Relaxed point defects in Hf7SiO16 (P1)

Each is one defect in a periodic cell, named by the atoms that it adds and removes. Nearby atoms may have rearranged, and its site needn't be the most stable one. Unless it was free, the lattice is the bulk crystal's, which may come from another functional.

One O vacancy (Hf28O63Si4, charge +2), loosely relaxed in r2SCAN:
95
Lattice="-6.8453 7.3323 0.0054 -0.9916 -0.922 -10.0242 -7.7716 -7.3639 0.0145" pbc="T T T"
Hf -4.979 -4.408 -9.983
Hf -8.222 -0.959 -9.93
O -12.112 0.771 -9.433
O -3.065 -0.682 -9.279
O -4.999 -2.434 -9.171
O -12.275 -2.034 -9.156
O -6.259 3.054 -9.169
O -8.962 -6.108 -9.147
O -8.275 1.268 -9.082
O -6.777 -4.478 -9.047
O -9.956 -0.669 -8.902
O -4.909 0.769 -8.866
O -8.391 4.576 -8.765
O -8.769 -2.836 -8.668
O -10.956 -4.444 -8.641
O -10.364 2.815 -8.583
O -14.443 -0.854 -8.471
O -7.024 -0.888 -8.306
Hf -7.329 -6.202 -7.82
Hf -3.393 -2.43 -7.825
Hf -10.64 -2.338 -7.807
Hf -2.92 1.005 -7.803
Hf -6.664 1.14 -7.798
Hf -6.761 -2.803 -7.657
Hf -10.034 0.962 -7.675
Hf -6.26 4.62 -7.747
O -9.016 -6.594 -6.654
O -7.463 -4.511 -6.668
O -3.462 -0.717 -6.736
O -6.875 2.875 -6.747
O -12.352 -3.017 -6.648
O -5.065 -3.043 -6.563
O -10.77 -0.677 -6.588
O -8.463 0.846 -6.515
O -13.369 0.204 -6.174
O -10.128 -3.436 -6.127
O -6.054 0.206 -6.063
O -9.638 3.907 -6.093
O -7.284 5.264 -6.107
O -7.755 -2.081 -6.021
O -3.832 1.802 -6.031
O -11.109 1.834 -5.897
Si -11.628 -3.995 -5.333
Si -4.318 -3.904 -5.221
Hf -8.267 -7.713 -5.125
Hf -8.479 -3.832 -5.058
Hf -7.922 3.468 -5.142
Hf -7.764 -0.367 -5.038
Hf -4.399 -0.121 -5.011
Hf -11.746 0.03 -4.963
O -5.269 3.466 -4.34
O -5.833 -4.002 -4.233
O -4.273 -2.013 -4.173
O -8.208 -5.635 -4.075
O -2.266 -0.31 -4.089
O -11.529 -1.792 -4.031
O -7.66 1.764 -3.958
O -10.411 -4.218 -3.934
O -9.489 -0.153 -3.924
O -9.9 3.178 -3.868
O -13.61 -0.444 -3.703
O -6.275 -0.5 -3.619
O -7.688 4.817 -3.616
O -8.223 -2.442 -3.549
O -4.269 1.101 -3.419
O -11.528 1.185 -3.234
Hf -6.107 -2.444 -2.863
Hf -2.265 1.375 -2.879
Hf -5.584 4.959 -2.938
Hf -2.738 -2.116 -2.762
Hf -9.457 1.483 -2.755
Hf -6.605 -5.82 -2.687
Hf -10.063 -1.849 -2.651
Hf -6.048 1.451 -2.569
O -8.381 -6.316 -1.677
O -6.714 -4.117 -1.676
O -4.466 -2.69 -1.721
O -6.091 3.245 -1.702
O -11.801 -2.432 -1.63
O -7.829 1.04 -1.55
O -2.922 -0.479 -1.534
O -10.238 -0.102 -1.377
O -9.483 -3.131 -1.154
O -9.055 3.703 -1.241
O -6.79 5.648 -1.228
O -7.062 -1.667 -1.104
O -3.159 1.931 -1.1
O -12.8 0.415 -0.94
O -5.276 0.517 -0.8
Si -3.626 0.465 -0.251
Si -11.345 0.208 -0.172
Hf -3.513 3.667 -0.157
Hf -7.288 3.944 -0.162
Hf -7.804 -3.353 -0.117
Hf -0.12 -0.047 -0.064

One O vacancy (Hf28O63Si4, charge +3, atomic moments summing to 0.9 μB), loosely relaxed in r2SCAN:
95
Lattice="-6.8453 7.3323 0.0054 -0.9916 -0.922 -10.0242 -7.7716 -7.3639 0.0145" pbc="T T T"
Hf -4.991 -4.491 -9.958
Hf -8.159 -0.97 -9.878
O -12.168 0.73 -9.404
O -3.149 -0.693 -9.312
O -9.002 -6.145 -9.159
O -12.272 -2.071 -9.221
O -6.285 3.098 -9.207
O -5.05 -2.654 -9.054
O -8.213 1.219 -9.078
O -6.823 -4.546 -9.047
O -9.941 -0.677 -8.927
O -4.887 0.868 -8.904
O -8.43 4.591 -8.77
O -10.893 -4.416 -8.659
O -8.734 -2.818 -8.646
O -10.289 2.742 -8.629
O -14.443 -0.874 -8.507
O -6.939 -0.92 -8.278
Hf -7.355 -6.235 -7.831
Hf -3.425 -2.469 -7.813
Hf -10.642 -2.34 -7.846
Hf -2.939 1.006 -7.8
Hf -6.63 1.11 -7.767
Hf -6.284 4.614 -7.764
Hf -9.984 0.932 -7.673
Hf -6.734 -2.864 -7.636
O -3.504 -0.728 -6.763
O -6.881 2.863 -6.765
O -9.037 -6.63 -6.66
O -12.364 -3.018 -6.697
O -7.478 -4.544 -6.644
O -10.797 -0.688 -6.614
O -5.052 -3.096 -6.483
O -8.435 0.792 -6.503
O -10.155 -3.413 -6.152
O -13.38 0.189 -6.185
O -3.849 1.814 -6.055
O -9.593 3.888 -6.108
O -7.28 5.263 -6.119
O -7.73 -2.097 -6.004
O -6.054 0.199 -6.02
O -11.038 1.803 -5.883
Si -11.66 -3.98 -5.372
Si -4.216 -3.936 -5.212
Hf -8.28 -7.733 -5.122
Hf -8.53 -3.809 -5.082
Hf -7.87 3.472 -5.131
Hf -7.757 -0.395 -4.991
Hf -4.396 -0.151 -5
Hf -11.756 0.041 -5.019
O -5.298 3.521 -4.385
O -5.677 -4.142 -4.153
O -8.247 -5.607 -4.077
O -4.264 -2.035 -4.14
O -2.288 -0.298 -4.11
O -10.44 -4.176 -3.958
O -11.537 -1.735 -4.044
O -9.499 -0.088 -3.895
O -7.617 1.774 -3.925
O -9.825 3.183 -3.883
O -13.608 -0.407 -3.701
O -8.214 -2.414 -3.563
O -6.253 -0.517 -3.579
O -7.687 4.877 -3.638
O -4.28 1.136 -3.456
O -11.546 1.341 -3.192
Hf -2.295 1.408 -2.933
Hf -5.602 4.974 -2.938
Hf -6.095 -2.443 -2.792
Hf -2.731 -2.107 -2.736
Hf -10.067 -1.798 -2.676
Hf -9.357 1.556 -2.686
Hf -6.718 -5.84 -2.65
Hf -6.024 1.449 -2.543
O -8.444 -6.329 -1.676
O -6.788 -4.114 -1.689
O -4.442 -2.732 -1.691
O -11.81 -2.386 -1.656
O -6.108 3.259 -1.72
O -2.959 -0.427 -1.559
O -7.784 0.994 -1.525
O -10.306 -0.012 -1.433
O -9.051 3.595 -1.281
O -3.146 2.047 -1.154
O -6.864 5.635 -1.236
O -9.476 -3.006 -1.135
O -6.982 -1.681 -1.062
O -12.855 0.395 -0.963
O -5.232 0.556 -0.774
Si -3.584 0.624 -0.315
Si -11.399 0.204 -0.189
Hf -11.279 -3.593 -0.133
Hf -7.828 -3.352 -0.076
Hf -0.175 -0.071 -0.055
Hf -7.302 3.919 -0.139

One O vacancy (Hf28O63Si4, charge +1, atomic moments summing to 0.6 μB), loosely relaxed in r2SCAN:
95
Lattice="-6.8453 7.3323 0.0054 -0.9916 -0.922 -10.0242 -7.7716 -7.3639 0.0145" pbc="T T T"
Hf -8.271 -0.947 -9.958
O -8.882 -6.087 -9.15
O -4.998 -2.05 -9.151
O -2.965 -0.633 -9.224
O -12.243 0.645 -9.217
O -6.245 3.031 -9.153
O -6.703 -4.412 -9.128
O -12.289 -2.097 -9.14
O -8.338 1.339 -9.045
O -10.002 -0.644 -8.916
O -4.914 0.754 -8.814
O -8.403 4.536 -8.776
O -8.774 -2.823 -8.691
O -10.926 -4.463 -8.642
O -10.565 2.812 -8.631
O -14.465 -0.882 -8.443
O -7.131 -0.837 -8.304
Hf -7.243 -6.19 -7.859
Hf -3.401 -2.406 -7.868
Hf -10.635 -2.346 -7.807
Hf -2.879 0.997 -7.804
Hf -6.69 1.153 -7.797
Hf -6.724 -2.756 -7.721
Hf -10.063 0.996 -7.674
Hf -6.261 4.6 -7.723
O -8.981 -6.549 -6.652
O -7.406 -4.491 -6.728
O -3.416 -0.724 -6.709
O -6.876 2.877 -6.72
O -12.336 -3.021 -6.638
O -5.062 -3.008 -6.595
O -10.731 -0.691 -6.583
O -8.491 0.878 -6.492
O -13.363 0.188 -6.181
O -10.108 -3.451 -6.132
O -6.064 0.207 -6.068
O -9.654 3.879 -6.135
O -7.293 5.261 -6.088
O -7.735 -2.076 -6.046
O -3.819 1.795 -6.025
O -11.143 1.826 -5.923
Si -11.606 -4.011 -5.325
Si -4.323 -3.909 -5.258
Hf -8.273 -7.693 -5.138
Hf -8.434 -3.845 -5.096
Hf -7.957 3.459 -5.12
Hf -7.792 -0.361 -5.037
Hf -4.403 -0.106 -5.023
Hf -11.746 0 -4.975
O -5.825 -3.982 -4.27
O -5.249 3.456 -4.346
O -4.274 -1.978 -4.169
O -8.184 -5.625 -4.073
O -2.243 -0.29 -4.055
O -11.525 -1.804 -4.024
O -7.663 1.77 -3.952
O -10.402 -4.23 -3.935
O -9.494 -0.173 -3.884
O -9.926 3.174 -3.894
O -13.618 -0.46 -3.711
O -8.21 -2.475 -3.573
O -6.301 -0.491 -3.621
O -7.688 4.801 -3.599
O -4.278 1.093 -3.408
O -11.559 1.143 -3.282
Hf -5.571 4.946 -2.953
Hf -6.088 -2.43 -2.886
Hf -2.282 1.377 -2.823
Hf -6.602 -5.831 -2.689
Hf -2.738 -2.067 -2.745
Hf -10.043 -1.886 -2.655
Hf -9.534 1.513 -2.7
Hf -6.069 1.441 -2.572
O -8.366 -6.303 -1.662
O -6.656 -4.116 -1.682
O -4.471 -2.633 -1.706
O -6.061 3.241 -1.713
O -11.781 -2.479 -1.64
O -2.907 -0.463 -1.498
O -7.868 1.1 -1.526
O -10.247 -0.173 -1.345
O -9.463 -3.204 -1.171
O -8.984 3.86 -1.249
O -6.713 5.668 -1.226
O -7.107 -1.651 -1.145
O -3.197 1.881 -1.048
O -12.783 0.424 -0.927
O -5.336 0.526 -0.797
Hf -10.82 3.494 -0.173
Hf -7.243 3.958 -0.197
Hf -7.772 -3.348 -0.128
Si -11.353 0.154 -0.14
Si -3.697 0.357 -0.142
Hf -3.498 3.627 -0.146
Hf -0.104 -0.045 -0.049

One Hf vacancy (Hf27O64Si4, charge -4), loosely relaxed in r2SCAN:
95
Lattice="-6.8453 7.3323 0.0054 -0.9916 -0.922 -10.0242 -7.7716 -7.3639 0.0145" pbc="T T T"
Hf -8.316 -0.925 -9.934
O -2.957 -0.605 -9.253
O -6.716 -4.347 -9.153
O -12.326 -2.064 -9.19
O -4.945 -2.095 -9.182
O -10.295 -0.7 -9.213
O -8.877 -6.028 -9.108
O -8.481 1.087 -9.035
O -6.137 2.963 -9.011
O -12.209 0.713 -8.771
O -4.944 0.691 -8.813
O -8.833 -2.769 -8.713
O -10.971 -4.474 -8.643
O -8.314 4.715 -8.597
O -10.587 2.884 -8.465
O -14.431 -0.819 -8.362
O -7.112 -0.894 -8.306
Hf -7.195 -6.188 -7.874
Hf -10.742 -2.392 -7.875
Hf -3.305 -2.422 -7.892
Hf -6.809 1.221 -7.91
Hf -10.143 0.997 -7.795
Hf -2.879 1 -7.799
Hf -6.346 4.596 -7.789
Hf -6.681 -2.769 -7.714
O -7.397 -4.481 -6.727
O -12.37 -3.021 -6.666
O -10.717 -0.724 -6.682
O -3.424 -0.714 -6.714
O -6.963 2.879 -6.721
O -9.007 -6.522 -6.602
O -5.051 -2.998 -6.57
O -8.548 0.88 -6.528
O -10.137 -3.45 -6.139
O -13.362 0.249 -6.129
O -6.067 0.263 -6.139
O -9.631 3.931 -6.074
O -7.726 -2.095 -6.033
O -3.826 1.81 -6.02
O -7.229 5.272 -6.024
O -11.099 1.817 -5.914
Si -11.672 -3.96 -5.321
Si -4.286 -3.918 -5.247
Hf -8.248 -7.681 -5.109
Hf -8.464 -3.886 -5.114
Hf -7.782 -0.313 -5.133
Hf -7.927 3.468 -5.08
Hf -11.727 -0.056 -5.004
Hf -4.431 -0.097 -5.036
O -5.331 3.439 -4.408
O -5.766 -3.989 -4.281
O -4.258 -1.968 -4.177
O -11.531 -1.904 -4.142
O -2.225 -0.251 -4.056
O -8.165 -5.608 -4.024
O -9.497 -0.257 -3.996
O -7.662 1.735 -3.982
O -10.421 -4.237 -3.922
O -9.916 3.125 -3.863
O -13.59 -0.464 -3.71
O -6.302 -0.524 -3.712
O -8.197 -2.574 -3.576
O -7.713 4.815 -3.573
O -4.281 1.071 -3.408
O -11.559 1.074 -3.333
Hf -6.09 -2.438 -2.938
Hf -2.27 1.369 -2.793
Hf -5.673 4.888 -2.797
Hf -2.73 -2.066 -2.661
Hf -10.054 -2.002 -2.724
Hf -9.533 1.383 -2.732
Hf -6.555 -5.924 -2.583
Hf -6.069 1.453 -2.523
O -5.907 3.177 -1.783
O -6.686 -4.119 -1.737
O -4.55 -2.566 -1.707
O -11.741 -2.536 -1.694
O -8.359 -6.307 -1.616
O -7.863 0.979 -1.603
O -10.221 -0.405 -1.493
O -2.927 -0.402 -1.513
O -6.542 5.831 -1.276
O -9.443 -3.263 -1.177
O -7.112 -1.644 -1.164
O -9.063 4.114 -1.182
O -10.487 1.881 -0.985
O -3.214 1.89 -1.041
O -5.342 0.491 -0.773
O -12.645 0.59 -0.786
Hf -7.736 -3.333 -0.163
Hf -3.577 3.635 -0.158
Si -11.014 0.382 -0.118
Si -3.688 0.371 -0.117
Hf -10.674 3.676 -0.134
Hf -6.868 7.218 -0.007

One Hf vacancy (Hf27O64Si4, charge -3, atomic moments summing to 0.8 μB), loosely relaxed in r2SCAN:
95
Lattice="-6.8453 7.3323 0.0054 -0.9916 -0.922 -10.0242 -7.7716 -7.3639 0.0145" pbc="T T T"
Hf -8.32 -0.924 -9.934
Hf -1.022 -0.912 -9.928
O -12.32 -2.082 -9.194
O -4.95 -2.081 -9.178
O -10.306 -0.691 -9.22
O -2.969 -0.587 -9.241
O -8.848 -6.08 -9.126
O -6.717 -4.342 -9.137
O -8.486 1.092 -9.037
O -6.137 2.96 -9.021
O -12.227 0.7 -8.78
O -4.942 0.706 -8.814
O -10.918 -4.486 -8.651
O -8.83 -2.756 -8.701
O -8.316 4.75 -8.66
O -10.591 2.888 -8.469
O -7.118 -0.88 -8.307
O -14.409 -0.81 -8.322
Hf -10.734 -2.381 -7.874
Hf -3.321 -2.425 -7.894
Hf -6.81 1.222 -7.91
Hf -7.175 -6.173 -7.838
Hf -10.144 1.004 -7.789
Hf -2.886 0.994 -7.774
Hf -6.337 4.585 -7.792
Hf -6.691 -2.753 -7.706
O -7.4 -4.473 -6.72
O -12.358 -3.046 -6.688
O -10.719 -0.719 -6.682
O -3.432 -0.726 -6.713
O -6.975 2.888 -6.728
O -9.004 -6.532 -6.599
O -5.064 -2.995 -6.566
O -8.555 0.892 -6.534
O -10.123 -3.455 -6.155
O -13.365 0.255 -6.095
O -6.067 0.27 -6.136
O -9.64 3.939 -6.075
O -7.732 -2.088 -6.02
O -3.825 1.79 -6.037
O -7.233 5.268 -6.034
O -11.104 1.833 -5.902
Si -11.629 -3.997 -5.363
Si -4.303 -3.891 -5.231
Hf -8.259 -7.696 -5.097
Hf -8.456 -3.886 -5.107
Hf -7.781 -0.298 -5.138
Hf -7.948 3.478 -5.086
Hf -4.444 -0.114 -5.032
Hf -11.712 -0.038 -5.004
O -5.287 3.426 -4.446
O -5.798 -4.012 -4.257
O -4.286 -2.007 -4.202
O -11.529 -1.888 -4.126
O -2.253 -0.265 -4.063
O -8.17 -5.624 -4.019
O -10.412 -4.259 -3.953
O -9.496 -0.254 -3.996
O -7.666 1.746 -3.992
O -9.916 3.145 -3.85
O -13.604 -0.487 -3.678
O -6.306 -0.527 -3.705
O -8.202 -2.584 -3.562
O -7.688 4.839 -3.567
O -4.294 1.074 -3.413
O -11.564 1.075 -3.328
Hf -5.566 4.842 -2.961
Hf -6.117 -2.443 -2.922
Hf -2.281 1.355 -2.793
Hf -2.747 -2.071 -2.671
Hf -10.038 -1.996 -2.71
Hf -9.542 1.384 -2.735
Hf -6.569 -5.897 -2.615
Hf -6.086 1.455 -2.526
O -5.989 3.226 -1.858
O -6.694 -4.131 -1.703
O -11.732 -2.597 -1.727
O -4.556 -2.567 -1.713
O -8.353 -6.363 -1.626
O -7.874 0.982 -1.606
O -10.225 -0.41 -1.486
O -2.938 -0.402 -1.514
O -9.433 -3.266 -1.176
O -7.118 -1.65 -1.154
O -9.053 4.149 -1.167
O -6.346 5.84 -1.179
O -10.517 1.881 -0.991
O -3.217 1.895 -1.043
O -12.676 0.518 -0.802
O -5.354 0.516 -0.77
Hf -7.744 -3.329 -0.135
Si -11.006 0.366 -0.111
Si -3.703 0.381 -0.12
Hf -3.548 3.638 -0.143
Hf -10.687 3.682 -0.138

One Si vacancy (Hf28O64Si3, charge -4), loosely relaxed in r2SCAN:
95
Lattice="-6.8453 7.3323 0.0054 -0.9916 -0.922 -10.0242 -7.7716 -7.3639 0.0145" pbc="T T T"
O -6.769 -4.271 -9.248
O -4.965 -2.032 -9.17
O -2.905 -0.621 -9.199
O -8.782 -6.118 -9.139
O -8.393 1.247 -9.139
O -6.339 2.889 -9.131
O -12.331 -2.636 -9.008
O -10.088 -0.698 -8.984
O -4.912 0.73 -8.757
O -8.819 -2.82 -8.709
O -10.215 2.962 -8.689
O -8.266 4.65 -8.675
O -10.765 -4.578 -8.627
O -12.08 1.215 -8.522
O -7.159 -0.869 -8.381
O -14.298 -0.876 -8.332
Hf -7.102 -6.214 -7.868
Hf -10.715 -2.4 -7.858
Hf -3.348 -2.36 -7.882
Hf -6.729 -2.748 -7.777
Hf -10.189 0.955 -7.795
Hf -2.819 0.955 -7.788
Hf -6.769 1.124 -7.843
Hf -6.226 4.552 -7.731
O -7.394 -4.486 -6.781
O -5.028 -3.069 -6.692
O -10.852 -0.734 -6.681
O -3.421 -0.727 -6.667
O -6.945 2.837 -6.709
O -8.995 -6.548 -6.598
O -8.523 0.775 -6.604
O -12.373 -3.068 -6.501
O -10.105 -3.439 -6.101
O -7.694 -2.102 -6.078
O -6.067 0.199 -6.126
O -13.39 0.266 -6.065
O -9.636 3.932 -6.132
O -3.814 1.81 -5.97
O -7.229 5.256 -6.022
O -11.073 1.795 -5.916
Si -4.286 -3.97 -5.289
Si -11.631 -3.977 -5.231
Hf -8.273 -7.681 -5.098
Hf -8.41 -3.899 -5.147
Hf -7.831 -0.362 -5.098
Hf -7.989 3.465 -5.072
Hf -11.728 -0.079 -4.982
Hf -4.437 -0.051 -5.023
O -5.77 -3.933 -4.35
O -4.309 -1.886 -4.16
O -9.635 -0.298 -4.222
O -5.344 3.325 -4.231
O -8.216 -5.623 -4.053
O -11.648 -1.961 -4.129
O -2.256 -0.257 -4.025
O -7.716 1.704 -4.026
O -10.44 -4.233 -3.899
O -9.928 3.178 -3.916
O -8.187 -2.525 -3.641
O -13.665 -0.5 -3.642
O -6.349 -0.467 -3.649
O -7.738 4.823 -3.564
O -4.3 1.077 -3.37
O -11.607 1.065 -3.348
Hf -6.096 -2.423 -2.92
Hf -5.631 4.932 -2.881
Hf -10.051 -2.063 -2.765
Hf -2.312 1.403 -2.756
Hf -2.795 -1.999 -2.743
Hf -9.626 1.247 -2.65
Hf -6.586 -5.893 -2.574
Hf -6.111 1.526 -2.615
O -6.754 -4.069 -1.788
O -11.794 -2.608 -1.684
O -4.515 -2.578 -1.721
O -9.827 -0.514 -1.699
O -6.248 3.273 -1.694
O -8.458 -6.33 -1.637
O -7.831 1.116 -1.589
O -2.977 -0.373 -1.511
O -9.456 -3.3 -1.196
O -7.099 -1.658 -1.163
O -10.48 2.136 -1.154
O -8.967 4.283 -1.143
O -6.597 5.682 -1.128
O -3.248 1.948 -0.991
O -12.913 0.652 -0.904
O -5.369 0.577 -0.802
Si -3.739 0.435 -0.155
Hf -3.905 -3.681 -0.076
Hf -7.764 -3.365 -0.134
Hf -7.331 4.028 -0.061
Hf -11.259 -3.598 -0.015
Hf -14.525 0.002 0.002
Hf -7.373 -0.032 0

One Si vacancy (Hf28O64Si3, charge -3, atomic moments summing to 0.9 μB), loosely relaxed in r2SCAN:
95
Lattice="-6.8453 7.3323 0.0054 -0.9916 -0.922 -10.0242 -7.7716 -7.3639 0.0145" pbc="T T T"
Hf -15.558 -0.925 -9.962
O -8.737 -6.127 -9.155
O -6.76 -4.25 -9.243
O -4.949 -2.012 -9.156
O -2.816 -0.632 -9.121
O -8.397 1.25 -9.131
O -6.335 2.864 -9.139
O -12.325 -2.656 -9.02
O -10.101 -0.687 -8.988
O -4.904 0.684 -8.76
O -8.821 -2.816 -8.698
O -10.221 2.971 -8.715
O -8.256 4.63 -8.67
O -10.745 -4.589 -8.636
O -12.08 1.22 -8.519
O -14.245 -0.882 -8.403
O -7.158 -0.869 -8.39
Hf -10.71 -2.396 -7.863
Hf -3.345 -2.364 -7.858
Hf -7.097 -6.206 -7.842
Hf -6.718 -2.739 -7.769
Hf -10.178 0.958 -7.785
Hf -2.826 0.954 -7.755
Hf -6.762 1.111 -7.837
Hf -6.223 4.527 -7.741
O -7.404 -4.481 -6.776
O -5.033 -3.076 -6.653
O -10.83 -0.74 -6.688
O -6.937 2.83 -6.712
O -8.983 -6.585 -6.61
O -3.435 -0.729 -6.638
O -8.512 0.765 -6.604
O -12.379 -3.071 -6.502
O -10.115 -3.428 -6.102
O -7.69 -2.089 -6.075
O -13.392 0.242 -6.069
O -6.064 0.2 -6.111
O -9.631 3.916 -6.126
O -7.232 5.252 -6.059
O -11.073 1.784 -5.92
O -3.813 1.815 -5.948
Si -4.281 -3.99 -5.274
Si -11.64 -3.966 -5.218
Hf -8.426 -3.857 -5.163
Hf -8.278 -7.724 -5.092
Hf -7.831 -0.35 -5.083
Hf -7.973 3.463 -5.081
Hf -11.72 -0.12 -5.002
Hf -4.438 -0.042 -4.997
O -5.781 -3.992 -4.282
O -9.638 -0.275 -4.205
O -5.362 3.321 -4.218
O -8.215 -5.603 -4.082
O -11.647 -1.991 -4.134
O -4.325 -1.892 -4.139
O -2.259 -0.252 -4.015
O -7.724 1.711 -4.033
O -10.428 -4.233 -3.887
O -9.939 3.193 -3.903
O -13.656 -0.487 -3.652
O -8.184 -2.494 -3.644
O -6.343 -0.44 -3.632
O -7.735 4.856 -3.593
O -11.601 1.054 -3.394
O -4.281 1.092 -3.338
Hf -6.099 -2.38 -2.884
Hf -5.641 4.949 -2.868
Hf -6.569 -5.743 -2.785
Hf -10.049 -2.062 -2.755
Hf -2.798 -2.018 -2.737
Hf -2.286 1.393 -2.74
Hf -9.641 1.251 -2.636
Hf -6.118 1.551 -2.633
O -6.761 -4.045 -1.783
O -8.342 -6.331 -1.653
O -11.797 -2.598 -1.681
O -4.514 -2.546 -1.691
O -9.841 -0.505 -1.684
O -6.252 3.289 -1.695
O -7.85 1.153 -1.579
O -2.935 -0.382 -1.472
O -9.451 -3.295 -1.196
O -7.106 -1.642 -1.154
O -10.711 2.073 -1.186
O -8.98 4.132 -1.208
O -6.623 5.703 -1.114
O -12.927 0.667 -1.039
O -3.206 1.927 -0.976
O -5.382 0.592 -0.817
Si -3.789 0.436 -0.165
Hf -3.926 -3.708 -0.087
Hf -7.768 -3.365 -0.115
Hf -7.342 4.014 -0.07
Hf -11.252 -3.602 -0.023
Hf -7.392 -0.013 0.006

One interstitial O atom (Hf28O65Si4, charge -2), loosely relaxed in r2SCAN:
97
Lattice="-6.8453 7.3323 0.0054 -0.9916 -0.922 -10.0242 -7.7716 -7.3639 0.0145" pbc="T T T"
Hf -7.881 6.324 -10.003
O -6.647 -4.385 -9.179
O -12.313 -2.151 -9.166
O -10.228 -0.721 -9.176
O -2.928 -0.605 -9.218
O -8.469 1.314 -9.156
O -6.314 2.981 -9.182
O -8.837 -6.055 -9.105
O -5.146 -1.872 -9.106
O -8.806 -2.847 -8.759
O -4.959 0.768 -8.808
O -12.268 0.547 -8.731
O -8.277 4.537 -8.699
O -10.973 -4.496 -8.567
O -10.612 2.743 -8.463
O -14.506 -0.882 -8.335
O -7.307 -0.812 -8.333
Hf -3.414 -2.436 -8.065
Hf -10.679 -2.439 -7.852
Hf -6.797 1.171 -7.862
Hf -7.186 -6.22 -7.811
Hf -6.746 -2.71 -7.758
Hf -10.191 0.897 -7.767
Hf -2.848 0.962 -7.764
Hf -6.296 4.579 -7.738
O -7.39 -4.475 -6.761
O -5.061 -3.016 -6.707
O -3.431 -0.755 -6.735
O -6.935 2.856 -6.733
O -8.989 -6.553 -6.571
O -12.346 -3.074 -6.628
O -10.721 -0.791 -6.641
O -8.563 0.854 -6.579
O -9.678 3.898 -6.258
O -6.075 0.215 -6.15
O -10.091 -3.485 -6.131
O -7.738 -2.079 -6.059
O -13.383 0.168 -6.083
O -7.275 5.241 -6.072
O -11.202 1.739 -6.043
O -3.796 1.772 -5.993
Si -4.307 -4.011 -5.436
Si -11.597 -4.015 -5.31
Hf -8.28 -7.739 -5.078
Hf -8.392 -3.882 -5.104
Hf -7.826 -0.322 -5.102
Hf -8.049 3.476 -5.145
Hf -11.718 -0.074 -4.979
Hf -4.412 -0.113 -5.046
O -5.733 -3.862 -4.432
O -5.256 3.388 -4.338
O -11.556 -1.908 -4.111
O -7.659 1.753 -4.062
O -9.966 3.028 -4.126
O -8.118 -5.611 -4.005
O -4.163 -1.829 -3.979
O -9.547 -0.225 -4.001
O -2.197 -0.225 -3.978
O -10.38 -4.221 -3.919
O -13.611 -0.516 -3.654
O -6.301 -0.505 -3.72
O -8.167 -2.522 -3.582
O -7.726 4.857 -3.647
O -11.607 1.126 -3.351
O -4.293 1.114 -3.435
Hf -5.998 -2.436 -2.981
Hf -5.598 4.882 -2.966
Hf -2.301 1.41 -2.77
Hf -10.042 -1.991 -2.714
Hf -9.58 1.524 -2.696
Hf -6.108 1.46 -2.663
Hf -6.585 -5.976 -2.563
Hf -2.667 -1.996 -2.5
O -6.628 -4.148 -1.796
O -6.194 3.227 -1.784
O -4.456 -2.657 -1.712
O -11.789 -2.616 -1.717
O -7.869 0.883 -1.704
O -8.928 3.361 -1.72
O -8.385 -6.345 -1.587
O -3.061 -0.256 -1.537
O -10.249 -0.455 -1.449
O -6.992 -1.697 -1.172
O -6.681 5.666 -1.243
O -9.417 -3.225 -1.14
O -3.257 1.983 -1.025
O -10.636 1.793 -0.943
O -12.725 0.425 -0.787
O -5.426 0.618 -0.803
Hf -7.424 3.986 -0.288
O -9.153 5.107 -0.275
Hf -7.663 -3.395 -0.205
Si -11.083 0.303 -0.106
Si -3.812 0.469 -0.136
Hf -10.692 3.618 -0.144
Hf -3.52 3.698 -0.091
Hf -7.337 -0.068 -0.034
